Relaxed structures from a DFT study of interstitial H in amorphous In-Ga oxide (In:Ga = 1:2)

They can include metastable forms and reference structures, such as a clean host or a free molecule. Learned potentials proposed many of the starting structures, and made any amorphous part.

A periodic cell (Ga48HIn24O108, charge +1), relaxed in r2SCAN:
181
Lattice="13.0655 0 0 0 13.0655 0 0 0 13.0655" pbc="T T T"
O 11.919 0.231 0.023
O 4.274 7.673 0.129
O 7.333 8.948 0.223
Ga 1.838 10.051 0.434
O 7.438 4.116 0.509
O 12.228 8.059 0.517
Ga 7.539 2.27 0.601
O 3.822 2.634 0.716
O 9.335 2.017 0.943
O 1.236 0.745 0.962
O 11.676 5.252 1.052
O 2.837 5.664 1.099
Ga 0.589 5.175 1.209
O 11.315 10.953 1.345
In 3.338 0.488 1.39
O 6.641 6.629 1.374
O 7.856 12.086 1.387
O 1.862 8.529 1.486
Ga 12.775 12.274 1.46
O 11.785 2.46 1.8
Ga 3.189 3.971 1.793
Ga 3.285 7.374 1.796
O 1.296 11.25 1.821
O 1.368 3.684 1.928
Ga 7.495 5.158 2.021
Ga 7.221 8.566 2.05
O 5.59 9.513 2.035
Ga 9.525 11.262 2.014
O 6.593 1.74 2.161
Ga 12.85 8.035 2.283
O 4.956 12.419 2.349
Ga 10.387 1.48 2.426
O 8.932 9.577 2.454
O 0.572 6.402 2.616
Ga 6.733 12.974 2.62
In 0.586 1.98 2.749
Ga 10.926 5.679 2.734
O 9.142 5.35 2.804
O 10.036 12.775 2.928
O 11.084 7.516 2.96
O 12.705 0.055 3.093
Ga 4.777 10.708 3.131
O 4.213 6.923 3.235
O 2.616 1.076 3.285
O 4.146 3.67 3.378
Ga 5.836 2.856 3.472
Ga 1.544 10.467 3.479
O 6.889 4.335 3.576
O 0.104 9.3 3.565
O 7.667 7.801 3.726
Ga 9.636 8.371 3.844
O 11.806 4.705 4.008
O 3.242 10.175 3.973
O 10.094 2.059 4.188
O 7.602 12.728 4.192
In 0.544 5.745 4.607
O 12.791 2.078 4.753
O 1.671 4.047 4.809
In 8.351 5.382 4.798
O 5.588 10.943 4.753
Ga 13.056 0.155 4.917
O 5.492 1.684 4.862
In 9.589 0.201 4.971
Ga 3.886 6.997 4.985
O 10.215 9.714 5.003
O 0.876 11.401 4.993
In 3.436 0.815 5.14
Ga 11.242 3.299 5.087
Ga 3.451 4.043 5.109
In 12.138 10.267 5.143
O 9.654 6.997 5.247
O 2.082 7.122 5.266
Ga 6.803 8.074 5.373
Ga 7.144 11.517 5.553
O 4.999 8.229 5.774
O 9.644 4.173 5.868
O 4.428 5.383 5.904
O 11.606 12.437 5.863
O 7.469 9.652 6.027
O 1.429 0.617 6.051
O 7.05 6.385 6.094
O 12.565 6.489 6.24
In 4.329 10.165 6.232
O 3.288 2.626 6.344
O 8.937 11.856 6.327
Ga 6.502 1.64 6.42
In 0.998 2.73 6.512
O 3.745 12.335 6.538
O 8.39 1.539 6.559
Ga 10.74 6.761 6.673
O 12.086 3.519 6.82
O 6.882 3.644 6.778
O 12.939 9.394 6.832
O 6.547 12.7 6.906
In 1.395 7.928 7.021
In 9.259 9.848 6.989
Ga 8.698 3.304 7.144
Ga 5.945 5.245 7.096
In 1.74 11.735 7.053
O 2.549 9.761 7.316
O 1.444 4.713 7.536
O 10.357 8.233 7.758
Ga 11.623 12.344 7.823
O 5.441 1.527 7.921
Ga 12.781 5.322 7.892
H 6.085 8.024 7.998
Ga 4.988 12.63 8.036
O 10.932 5.63 8.119
In 8.469 13.012 8.084
Ga 3.924 2.481 8.161
O 5.056 10.689 8.173
O 10.802 10.708 8.233
O 10.549 0.666 8.272
O 3.089 7.253 8.297
Ga 11.899 9.113 8.304
O 0.258 12.048 8.399
O 0.427 1.961 8.514
O 6.838 8.373 8.491
O 4.212 4.258 8.579
Ga 2.736 5.457 8.626
O 0.197 7.142 8.627
In 11.539 2.555 8.69
O 3.062 0.985 8.769
O 9.546 3.27 8.778
O 6.396 5.755 8.827
O 8.232 11.095 8.952
In 3.193 9.067 9.475
O 7.75 1.108 9.668
Ga 1.589 1.319 9.74
O 12.41 4.342 9.701
Ga 7.54 7.128 9.694
In 6.481 10.193 9.71
O 12.643 9.363 9.949
O 5.341 12.676 9.905
Ga 10.809 5.575 9.989
O 2.441 10.956 10.036
O 9.055 6.185 10.08
Ga 8.816 2.469 10.283
In 5.67 4.487 10.313
O 2.038 5.28 10.296
In 9.761 10.618 10.326
Ga 0.286 7.678 10.406
In 0.377 11.288 10.451
Ga 6.173 1.101 10.624
O 8.178 8.888 10.55
O 11.402 11.944 10.568
O 4.989 2.505 10.723
O 4.825 9.401 10.742
O 7.564 3.616 10.938
O 0.95 0.188 11.02
O 2.096 2.656 11.035
O 11.825 6.833 11.029
Ga 0.728 4.119 11.058
O 1.957 8.044 11.075
O 10.281 1.826 11.224
In 3.95 11.757 11.245
O 6.815 6.543 11.437
Ga 10.636 0.063 11.736
O 10.45 4.664 11.75
O 9.097 12.108 11.837
O 6.174 11.262 11.945
Ga 3.645 2.254 11.973
O 4.576 5.202 11.969
In 8.451 5.256 11.951
In 2.723 6.299 12.021
O 10.28 9.5 12.032
O 12.839 2.833 12.092
Ga 8.746 8.449 12.262
O 3.756 0.435 12.379
O 6.929 1.023 12.404
Ga 0.41 1.173 12.465
O 0.776 5.431 12.475
O 0.328 10.482 12.491
Ga 7.486 12.29 12.654
Ga 11.275 6.554 12.782
Ga 5.654 6.442 12.877
In 5.301 9.571 12.917
In 10.996 3.094 13.009
O 9.445 6.9 12.985
Ga 11.757 9.77 13.034
O 3.475 10.693 13.046

A periodic cell (Ga48HIn24O108, charge +1), relaxed in HSE06:
181
Lattice="13.0655 0 0 0 13.0655 0 0 0 13.0655" pbc="T T T"
O 11.938 0.216 0.01
O 4.287 7.688 0.134
O 7.329 8.938 0.222
Ga 1.827 10.044 0.417
O 7.47 4.111 0.509
O 12.207 8.066 0.525
Ga 7.546 2.268 0.612
O 3.809 2.64 0.718
O 1.256 0.773 0.956
O 9.336 2.017 0.961
O 11.672 5.27 1.061
O 2.865 5.665 1.096
Ga 0.565 5.164 1.226
O 11.293 10.96 1.321
In 3.348 0.516 1.403
O 6.638 6.624 1.377
O 7.856 12.098 1.389
O 1.855 8.527 1.473
Ga 12.75 12.265 1.455
O 11.784 2.451 1.784
Ga 3.188 3.977 1.8
Ga 3.285 7.38 1.785
O 1.265 11.246 1.791
O 1.37 3.699 1.962
Ga 7.502 5.16 2.014
O 5.611 9.548 2.036
Ga 9.517 11.268 2.01
Ga 7.224 8.583 2.053
O 6.593 1.746 2.168
Ga 12.854 8.036 2.278
Ga 10.393 1.48 2.432
O 4.958 12.431 2.363
O 8.935 9.584 2.452
O 0.57 6.404 2.623
Ga 6.733 12.98 2.622
In 0.586 1.971 2.724
Ga 10.924 5.692 2.74
O 9.138 5.382 2.809
O 10.035 12.775 2.929
O 11.089 7.524 2.969
O 12.711 0.056 3.079
Ga 4.782 10.719 3.143
O 4.184 6.956 3.244
O 2.624 1.075 3.292
O 4.151 3.682 3.383
Ga 5.84 2.865 3.48
O 0.107 9.312 3.545
Ga 1.541 10.485 3.453
O 6.908 4.33 3.569
O 7.669 7.832 3.733
Ga 9.637 8.377 3.841
O 3.233 10.203 3.944
O 11.805 4.714 4.006
O 10.115 2.039 4.197
O 7.599 12.714 4.191
In 0.546 5.756 4.612
O 12.811 2.084 4.728
O 1.674 4.078 4.839
In 8.362 5.393 4.794
O 5.581 10.933 4.776
Ga 13.052 0.163 4.905
O 5.493 1.696 4.869
In 9.579 0.193 4.964
Ga 3.885 7.009 4.994
O 10.242 9.721 4.986
O 0.871 11.405 4.978
In 3.432 0.823 5.146
Ga 11.248 3.3 5.073
Ga 3.453 4.053 5.113
In 12.162 10.255 5.133
O 9.659 7.004 5.253
O 2.085 7.118 5.303
Ga 6.806 8.086 5.381
Ga 7.136 11.523 5.566
O 5.001 8.24 5.778
O 9.634 4.165 5.851
O 4.437 5.389 5.904
O 11.611 12.439 5.852
O 1.424 0.617 6.041
O 7.487 9.657 6.037
O 7.053 6.387 6.078
O 12.565 6.471 6.242
O 3.282 2.629 6.333
In 4.34 10.168 6.264
O 8.936 11.864 6.329
Ga 6.502 1.644 6.425
In 0.994 2.733 6.502
O 3.74 12.348 6.544
O 8.387 1.538 6.559
Ga 10.752 6.764 6.673
O 12.08 3.5 6.8
O 6.887 3.644 6.788
O 12.944 9.372 6.815
In 9.294 9.856 6.943
O 6.554 12.717 6.908
In 1.419 7.943 7.045
In 1.738 11.736 7.026
Ga 8.701 3.299 7.134
Ga 5.963 5.249 7.088
O 2.558 9.776 7.322
O 1.438 4.691 7.561
O 10.375 8.249 7.733
Ga 11.627 12.345 7.805
O 5.427 1.533 7.911
Ga 12.789 5.33 7.897
H 6.061 7.983 8.033
Ga 4.996 12.644 8.04
Ga 3.913 2.488 8.146
O 10.945 5.635 8.123
In 8.473 13.015 8.086
O 5.09 10.719 8.164
O 10.793 10.717 8.221
O 10.555 0.659 8.275
O 3.081 7.256 8.341
Ga 11.898 9.145 8.288
O 0.258 12.014 8.376
O 0.415 1.952 8.498
O 6.817 8.346 8.499
O 4.193 4.252 8.598
Ga 2.72 5.452 8.648
O 0.233 7.115 8.625
In 11.539 2.558 8.655
O 3.05 1.013 8.772
O 9.55 3.248 8.767
O 6.387 5.744 8.829
O 8.222 11.124 8.983
In 3.173 9.039 9.544
O 7.739 1.113 9.66
Ga 1.575 1.328 9.734
O 12.399 4.326 9.702
Ga 7.542 7.113 9.699
In 6.484 10.171 9.685
O 12.67 9.351 9.917
O 5.311 12.702 9.916
Ga 10.813 5.561 9.994
O 9.062 6.174 10.072
O 2.441 10.926 10.08
Ga 8.811 2.466 10.276
In 5.662 4.477 10.307
O 2.034 5.247 10.317
In 9.738 10.627 10.335
Ga 0.282 7.664 10.395
In 0.375 11.282 10.441
O 8.174 8.888 10.539
Ga 6.172 1.106 10.63
O 11.395 11.918 10.574
O 4.839 9.409 10.735
O 4.994 2.51 10.757
O 7.564 3.626 10.916
O 0.931 0.183 10.998
O 11.838 6.81 11.037
O 2.074 2.628 11.065
Ga 0.709 4.105 11.071
O 1.947 8 11.091
O 10.246 1.804 11.246
In 3.958 11.755 11.257
O 6.843 6.558 11.447
Ga 10.641 0.048 11.736
O 10.442 4.647 11.758
O 4.595 5.239 11.944
In 8.454 5.248 11.939
O 9.102 12.098 11.858
Ga 3.636 2.234 11.979
In 2.719 6.263 12.032
O 10.273 9.486 12.011
O 6.164 11.272 11.961
O 12.818 2.812 12.084
Ga 8.732 8.441 12.247
O 3.752 0.424 12.401
O 6.943 1.028 12.405
Ga 0.426 1.166 12.456
O 0.788 5.396 12.498
O 0.318 10.45 12.466
Ga 7.485 12.294 12.655
Ga 11.267 6.56 12.787
Ga 5.665 6.466 12.87
In 5.304 9.583 12.924
In 10.983 3.065 12.995
O 9.441 6.896 12.96
Ga 11.743 9.769 13.02
O 3.468 10.668 13.029

A periodic cell (Ga48HIn24O108, charge +1), relaxed in r2SCAN:
181
Lattice="13.0655 0 0 0 13.0655 0 0 0 13.0655" pbc="T T T"
O 4.334 7.645 0.082
Ga 1.892 10.036 0.431
O 7.455 4.061 0.461
O 12.258 8.125 0.515
O 7.382 8.839 0.549
Ga 7.548 2.225 0.584
O 3.841 2.598 0.69
O 1.245 0.759 0.917
O 9.351 2.026 0.934
O 11.688 5.292 1
O 2.979 5.678 1.127
Ga 0.564 5.161 1.189
O 11.422 11.1 1.282
In 3.348 0.446 1.373
O 6.438 6.346 1.408
O 7.939 12.171 1.393
Ga 12.907 12.375 1.396
O 1.929 8.523 1.493
H 8.515 9.52 1.729
O 11.801 2.558 1.807
Ga 3.23 3.955 1.757
Ga 3.371 7.396 1.803
O 1.408 11.289 1.802
O 1.402 3.692 1.876
Ga 9.687 11.514 1.941
Ga 7.558 5.007 2.015
O 5.399 9.389 2.036
O 6.614 1.74 2.17
Ga 6.673 8.043 2.208
Ga 12.858 8.032 2.28
O 5.002 12.378 2.32
O 9.19 9.793 2.392
Ga 10.389 1.634 2.467
O 0.598 6.402 2.585
Ga 6.759 12.976 2.641
Ga 10.93 5.67 2.702
In 0.601 2.033 2.765
O 9.189 5.198 2.792
O 11.081 7.51 2.921
O 10.124 12.927 2.967
O 12.805 0.083 3.065
Ga 4.784 10.695 3.138
O 2.648 1.086 3.251
O 4.403 7.132 3.253
O 4.163 3.667 3.361
Ga 5.852 2.851 3.494
O 7.869 7.64 3.505
O 0.117 9.327 3.521
Ga 1.552 10.504 3.469
O 6.9 4.329 3.611
Ga 9.613 8.358 3.805
O 11.835 4.736 3.991
O 3.241 10.23 4.026
O 10.054 2.154 4.224
O 7.641 12.7 4.195
In 0.574 5.757 4.587
O 12.76 2.096 4.744
O 5.612 10.939 4.742
O 1.666 4.029 4.761
In 8.274 5.617 4.751
Ga 13.05 0.174 4.896
O 5.513 1.652 4.859
O 10.216 9.742 4.916
In 9.584 0.265 5
Ga 3.986 7.013 5.005
O 0.866 11.409 4.988
In 3.444 0.815 5.114
Ga 11.19 3.394 5.101
Ga 3.444 4.041 5.082
In 12.142 10.267 5.114
O 2.147 7.108 5.218
O 9.688 7.065 5.271
Ga 7.172 11.476 5.556
O 9.575 4.309 5.838
O 11.606 12.46 5.845
O 4.443 5.36 5.869
O 1.432 0.629 6.02
O 4.903 8.237 6.013
O 7.517 9.622 6.035
O 7.001 6.35 6.237
O 12.598 6.48 6.235
In 4.242 10.2 6.154
O 3.286 2.619 6.307
O 8.968 11.857 6.32
Ga 6.517 1.613 6.43
O 8.415 1.547 6.547
In 0.972 2.737 6.476
O 3.746 12.345 6.523
Ga 6.641 8.11 6.611
Ga 10.764 6.75 6.68
O 12.058 3.543 6.809
O 6.839 3.578 6.837
O 12.928 9.361 6.792
In 9.341 9.846 6.927
O 6.582 12.679 6.902
In 1.41 7.915 6.979
Ga 8.687 3.351 7.086
In 1.737 11.77 7.054
Ga 5.884 5.15 7.169
O 2.507 9.78 7.318
O 1.456 4.695 7.508
O 10.39 8.232 7.757
Ga 11.63 12.343 7.796
O 5.425 1.473 7.911
Ga 12.802 5.323 7.901
Ga 5.018 12.585 8.017
Ga 3.911 2.439 8.11
O 10.956 5.635 8.133
O 5.066 10.652 8.102
In 8.499 12.992 8.086
O 10.825 10.713 8.219
O 10.565 0.653 8.292
O 3.075 7.238 8.274
Ga 11.92 9.127 8.296
O 6.974 8.338 8.412
O 0.257 12.053 8.399
O 0.413 1.965 8.47
O 4.237 4.232 8.497
Ga 2.745 5.447 8.597
O 0.23 7.125 8.62
O 3.038 0.963 8.736
In 11.529 2.565 8.68
O 9.538 3.275 8.729
O 6.373 5.726 8.887
O 8.259 11.099 8.993
In 3.223 9.065 9.421
O 7.763 1.101 9.647
In 6.511 10.103 9.59
Ga 1.566 1.305 9.696
O 12.444 4.343 9.687
Ga 7.527 7.115 9.678
O 12.655 9.345 9.949
O 5.376 12.617 9.891
Ga 10.812 5.566 9.997
O 2.466 10.948 10.019
O 9.064 6.218 10.079
Ga 8.831 2.474 10.242
In 5.658 4.388 10.274
O 2.093 5.244 10.281
Ga 0.308 7.666 10.392
In 9.724 10.568 10.396
In 0.408 11.266 10.441
Ga 6.188 1.059 10.59
O 11.412 11.83 10.638
O 4.969 2.433 10.682
O 8.107 8.906 10.683
O 4.861 9.426 10.703
O 7.554 3.591 10.904
O 0.891 0.197 10.97
O 2.079 2.605 11.041
Ga 0.757 4.134 11.042
O 11.853 6.807 11.049
O 1.984 8.036 11.049
O 10.306 1.802 11.157
In 4.008 11.689 11.237
O 6.861 6.59 11.507
Ga 10.68 0.055 11.706
O 10.405 4.563 11.651
O 4.552 5.122 11.897
In 8.459 5.229 11.911
O 9.134 12.111 11.882
Ga 3.643 2.196 11.955
In 2.747 6.309 12.01
O 6.209 11.235 12.025
O 12.864 2.9 12.105
O 10.236 9.465 12.133
O 3.743 0.38 12.363
O 6.925 1.007 12.382
Ga 0.449 1.234 12.408
Ga 8.673 8.399 12.371
O 0.856 5.44 12.478
O 0.383 10.49 12.49
Ga 7.511 12.297 12.663
Ga 5.611 6.312 12.82
Ga 11.289 6.657 12.804
In 5.378 9.529 12.903
In 10.996 3.06 12.961
O 9.45 6.843 13.001
Ga 11.779 9.839 13.016
O 3.532 10.635 13.022
O 11.937 0.343 13.052

A periodic cell (Ga48HIn24O108, charge +1), relaxed in HSE06:
181
Lattice="13.0655 0 0 0 13.0655 0 0 0 13.0655" pbc="T T T"
O 4.348 7.664 0.09
Ga 1.876 10.026 0.419
O 7.471 4.066 0.465
O 12.248 8.14 0.527
O 7.398 8.856 0.533
Ga 7.549 2.231 0.596
O 3.82 2.596 0.689
O 1.249 0.761 0.91
O 9.346 2.036 0.955
O 11.68 5.312 1.001
O 3.016 5.668 1.103
Ga 0.535 5.142 1.199
O 11.407 11.116 1.262
In 3.352 0.46 1.386
O 6.452 6.368 1.405
O 7.938 12.188 1.407
Ga 12.9 12.377 1.388
O 1.917 8.511 1.478
H 8.553 9.526 1.708
O 11.797 2.55 1.787
Ga 3.227 3.955 1.761
Ga 3.365 7.388 1.79
O 1.382 11.275 1.785
O 1.402 3.701 1.904
Ga 9.683 11.527 1.943
Ga 7.559 5.02 2.013
O 5.435 9.399 2.054
O 6.608 1.747 2.176
Ga 6.725 8.069 2.182
Ga 12.888 8.031 2.273
O 5.002 12.38 2.338
O 9.203 9.805 2.385
Ga 10.393 1.639 2.472
O 0.604 6.393 2.587
Ga 6.754 12.984 2.649
In 0.595 2.023 2.74
Ga 10.929 5.68 2.703
O 9.184 5.229 2.796
O 11.101 7.514 2.923
O 10.121 12.933 2.974
O 12.81 0.084 3.054
Ga 4.799 10.694 3.154
O 2.651 1.077 3.255
O 4.342 7.126 3.265
O 4.163 3.673 3.365
Ga 5.854 2.864 3.501
O 7.892 7.662 3.498
O 0.137 9.325 3.517
Ga 1.558 10.517 3.457
O 6.91 4.334 3.604
Ga 9.635 8.354 3.797
O 11.834 4.745 3.986
O 3.242 10.256 4.019
O 10.075 2.144 4.233
O 7.634 12.698 4.201
In 0.572 5.771 4.593
O 12.782 2.105 4.72
O 1.669 4.064 4.791
In 8.287 5.626 4.752
O 5.612 10.928 4.767
Ga 13.045 0.184 4.885
O 5.512 1.667 4.864
O 10.249 9.743 4.898
In 9.571 0.265 4.996
Ga 3.972 7.022 5.019
O 0.862 11.412 4.978
In 3.44 0.821 5.116
Ga 11.192 3.402 5.09
Ga 3.445 4.053 5.084
In 12.171 10.251 5.105
O 2.139 7.109 5.263
O 9.701 7.066 5.274
Ga 7.164 11.486 5.573
O 9.566 4.302 5.828
O 11.609 12.467 5.833
O 4.449 5.365 5.874
O 1.427 0.629 6.01
O 4.903 8.246 6.012
O 7.527 9.631 6.062
O 7.005 6.356 6.227
O 12.597 6.461 6.241
In 4.242 10.205 6.174
O 3.279 2.62 6.291
O 8.965 11.865 6.321
Ga 6.516 1.618 6.434
O 8.412 1.548 6.546
In 0.967 2.739 6.463
O 3.738 12.358 6.526
Ga 6.641 8.115 6.606
Ga 10.778 6.754 6.685
O 12.053 3.529 6.79
O 6.843 3.581 6.846
O 12.931 9.341 6.782
In 9.374 9.852 6.873
O 6.59 12.7 6.907
In 1.427 7.928 7.012
In 1.733 11.772 7.031
Ga 8.688 3.346 7.081
Ga 5.899 5.156 7.163
O 2.512 9.794 7.33
O 1.453 4.667 7.535
O 10.405 8.25 7.735
Ga 11.632 12.351 7.774
O 5.409 1.48 7.9
Ga 12.81 5.323 7.907
Ga 5.025 12.599 8.019
Ga 3.898 2.448 8.09
O 10.967 5.64 8.142
O 5.097 10.681 8.082
In 8.504 12.997 8.09
O 10.812 10.729 8.19
O 10.568 0.652 8.29
O 3.074 7.24 8.318
Ga 11.91 9.174 8.282
O 0.396 1.952 8.45
O 6.952 8.311 8.414
O 0.253 12.02 8.377
O 4.224 4.228 8.506
In 11.526 2.568 8.644
Ga 2.73 5.443 8.617
O 0.276 7.081 8.625
O 3.023 0.994 8.738
O 9.541 3.259 8.723
O 6.372 5.708 8.892
O 8.239 11.139 9.032
In 3.203 9.04 9.486
In 6.511 10.079 9.547
O 7.751 1.115 9.637
Ga 1.546 1.308 9.685
O 12.437 4.324 9.687
Ga 7.526 7.097 9.673
O 12.687 9.328 9.912
O 5.347 12.639 9.901
Ga 10.812 5.546 10.005
O 9.069 6.216 10.075
O 2.461 10.916 10.067
Ga 8.827 2.477 10.243
In 5.645 4.367 10.262
O 2.103 5.194 10.303
Ga 0.302 7.648 10.381
In 9.683 10.574 10.42
In 0.4 11.258 10.434
Ga 6.189 1.06 10.597
O 11.393 11.796 10.641
O 4.969 2.431 10.717
O 8.111 8.923 10.662
O 4.875 9.448 10.694
O 0.861 0.19 10.943
O 7.546 3.603 10.888
O 2.049 2.564 11.075
Ga 0.738 4.119 11.053
O 11.864 6.779 11.061
O 1.976 7.985 11.061
O 10.266 1.768 11.183
In 4.016 11.681 11.249
O 6.906 6.64 11.528
O 10.375 4.514 11.63
Ga 10.679 0.03 11.709
O 4.589 5.174 11.864
In 8.458 5.224 11.899
O 9.134 12.092 11.92
Ga 3.629 2.165 11.96
In 2.747 6.268 12.016
O 12.842 2.882 12.101
O 10.237 9.44 12.117
O 6.176 11.263 12.077
Ga 8.66 8.378 12.341
O 3.733 0.361 12.387
O 6.942 1.016 12.383
Ga 0.46 1.228 12.393
O 0.866 5.405 12.496
O 0.37 10.467 12.471
Ga 7.504 12.304 12.68
Ga 5.628 6.351 12.811
Ga 11.29 6.686 12.815
In 10.976 3.023 12.94
In 5.374 9.547 12.924
O 11.951 0.328 13.035
O 9.454 6.835 12.977
Ga 11.763 9.847 13.011
O 3.519 10.609 13.012

A periodic cell (Ga48HIn24O108, charge -1), relaxed in r2SCAN:
181
Lattice="13.0655 0 0 0 13.0655 0 0 0 13.0655" pbc="T T T"
O 3.504 10.682 0.04
O 4.298 7.682 0.108
O 7.368 8.926 0.248
Ga 1.845 10.061 0.415
O 7.479 4.131 0.528
O 12.242 8.129 0.52
Ga 7.553 2.292 0.609
O 3.866 2.599 0.684
O 1.235 0.739 0.882
O 9.348 1.985 0.921
O 11.723 5.288 0.988
Ga 0.619 5.168 1.144
O 2.902 5.653 1.069
O 11.31 11.056 1.313
In 3.322 0.422 1.358
O 6.628 6.595 1.371
O 1.848 8.511 1.434
O 7.859 12.169 1.436
Ga 12.822 12.356 1.382
Ga 3.224 3.945 1.735
O 11.763 2.522 1.812
O 1.397 3.663 1.829
Ga 3.295 7.376 1.763
O 1.327 11.286 1.797
Ga 7.566 5.191 2.041
Ga 9.529 11.332 2.04
Ga 7.291 8.511 2.078
O 5.661 9.489 2.06
O 6.63 1.787 2.193
Ga 12.93 8.039 2.259
O 4.956 12.43 2.394
Ga 10.376 1.536 2.455
O 8.956 9.656 2.456
O 0.627 6.386 2.568
In 0.574 2.02 2.725
Ga 10.959 5.66 2.696
Ga 6.723 13.021 2.671
O 9.234 5.152 2.801
O 11.152 7.495 2.947
O 12.727 0.092 3.045
O 10.032 12.836 2.97
Ga 4.839 10.684 3.135
O 2.597 1.107 3.211
O 4.19 7.018 3.24
O 4.17 3.671 3.319
Ga 5.892 2.925 3.505
O 7.975 7.554 3.497
O 0.157 9.308 3.54
Ga 1.556 10.534 3.466
O 6.886 4.435 3.61
Ga 9.672 8.371 3.783
O 3.255 10.183 3.936
O 11.845 4.727 4
O 10.067 2.104 4.215
O 7.565 12.74 4.247
In 0.557 5.797 4.591
O 12.764 2.1 4.727
O 1.652 4.072 4.715
In 8.307 5.667 4.76
O 5.6 10.905 4.77
Ga 13.054 0.17 4.886
O 5.521 1.715 4.856
O 10.26 9.776 4.901
In 9.536 0.243 5
In 3.463 0.849 5.037
Ga 3.433 4.102 5.008
Ga 3.92 7.036 4.998
O 0.872 11.443 4.966
Ga 11.188 3.373 5.09
In 12.191 10.285 5.115
O 9.725 7.105 5.331
O 2.088 7.152 5.277
Ga 7.081 11.536 5.631
O 9.567 4.279 5.83
O 4.447 5.393 5.802
O 11.582 12.474 5.832
O 1.445 0.663 5.992
O 4.847 8.266 5.987
O 7.463 9.647 6.084
In 4.152 10.219 6.136
O 3.283 2.668 6.217
O 6.985 6.374 6.238
O 12.591 6.444 6.272
O 8.895 11.863 6.345
O 3.775 12.341 6.336
In 0.987 2.744 6.446
Ga 6.434 1.629 6.488
O 8.361 1.545 6.557
Ga 6.575 8.124 6.605
Ga 10.791 6.78 6.739
O 12.071 3.518 6.822
O 12.809 9.25 6.779
In 9.337 9.821 6.832
O 6.82 3.571 6.867
In 1.38 7.952 7.037
O 6.475 12.738 6.986
Ga 8.674 3.338 7.095
Ga 5.883 5.173 7.192
In 1.836 11.961 7.233
O 2.427 9.842 7.343
O 1.493 4.675 7.491
O 10.341 8.245 7.815
Ga 11.579 12.348 7.769
O 5.201 1.535 7.902
Ga 12.82 5.27 7.893
Ga 3.86 2.715 8.027
O 4.919 10.695 8.14
Ga 4.778 12.658 8.093
In 8.428 13.028 8.102
O 10.982 5.634 8.169
O 10.703 10.745 8.21
O 10.528 0.659 8.279
O 3.107 7.285 8.283
Ga 11.837 9.234 8.31
O 0.443 1.803 8.421
O 4.393 4.489 8.378
O 6.823 8.328 8.422
O 0.142 11.841 8.35
Ga 2.74 5.505 8.585
O 2.911 0.073 8.703
In 11.574 2.503 8.692
O 9.574 3.28 8.726
O 0.366 6.97 8.668
H 2.615 2.685 8.907
O 6.598 5.673 8.884
O 8.155 11.198 9.051
In 3.231 9.084 9.431
In 6.449 10.133 9.541
Ga 1.717 1.164 9.59
O 7.715 1.216 9.614
Ga 7.58 7.147 9.648
O 12.489 4.271 9.673
O 12.66 9.293 9.916
O 5.389 12.667 9.927
Ga 10.823 5.533 10.018
O 9.126 6.284 10.142
Ga 8.85 2.518 10.252
In 5.724 4.476 10.309
O 2.259 5.047 10.284
O 2.393 10.793 10.251
Ga 0.308 7.627 10.387
In 9.653 10.61 10.369
In 0.35 11.24 10.447
O 8.158 8.921 10.547
Ga 6.185 1.106 10.624
O 11.357 11.83 10.62
O 4.972 2.509 10.684
O 4.864 9.459 10.733
O 0.843 0.162 10.881
O 7.582 3.611 10.97
Ga 0.794 4.057 11.023
O 1.99 7.95 11.041
O 10.304 1.779 11.15
O 2.037 2.419 11.126
O 11.873 6.761 11.062
In 4.001 11.692 11.242
O 6.888 6.628 11.469
O 10.388 4.518 11.642
Ga 10.649 0.035 11.73
O 9.085 12.118 11.902
Ga 3.674 2.195 11.963
O 4.658 5.201 11.956
In 8.467 5.263 11.953
In 2.794 6.253 11.975
O 10.273 9.445 12.032
O 12.853 2.874 12.1
O 6.116 11.322 12.095
Ga 8.72 8.395 12.238
Ga 0.513 1.217 12.331
O 3.765 0.383 12.363
O 6.926 1.061 12.406
O 0.873 5.399 12.41
O 0.312 10.502 12.508
Ga 7.467 12.327 12.706
Ga 11.307 6.662 12.816
Ga 5.696 6.458 12.87
O 11.951 0.314 13.026
In 10.999 3.029 12.965
O 9.474 6.877 13.009
In 5.349 9.573 12.953
Ga 11.721 9.835 13.041
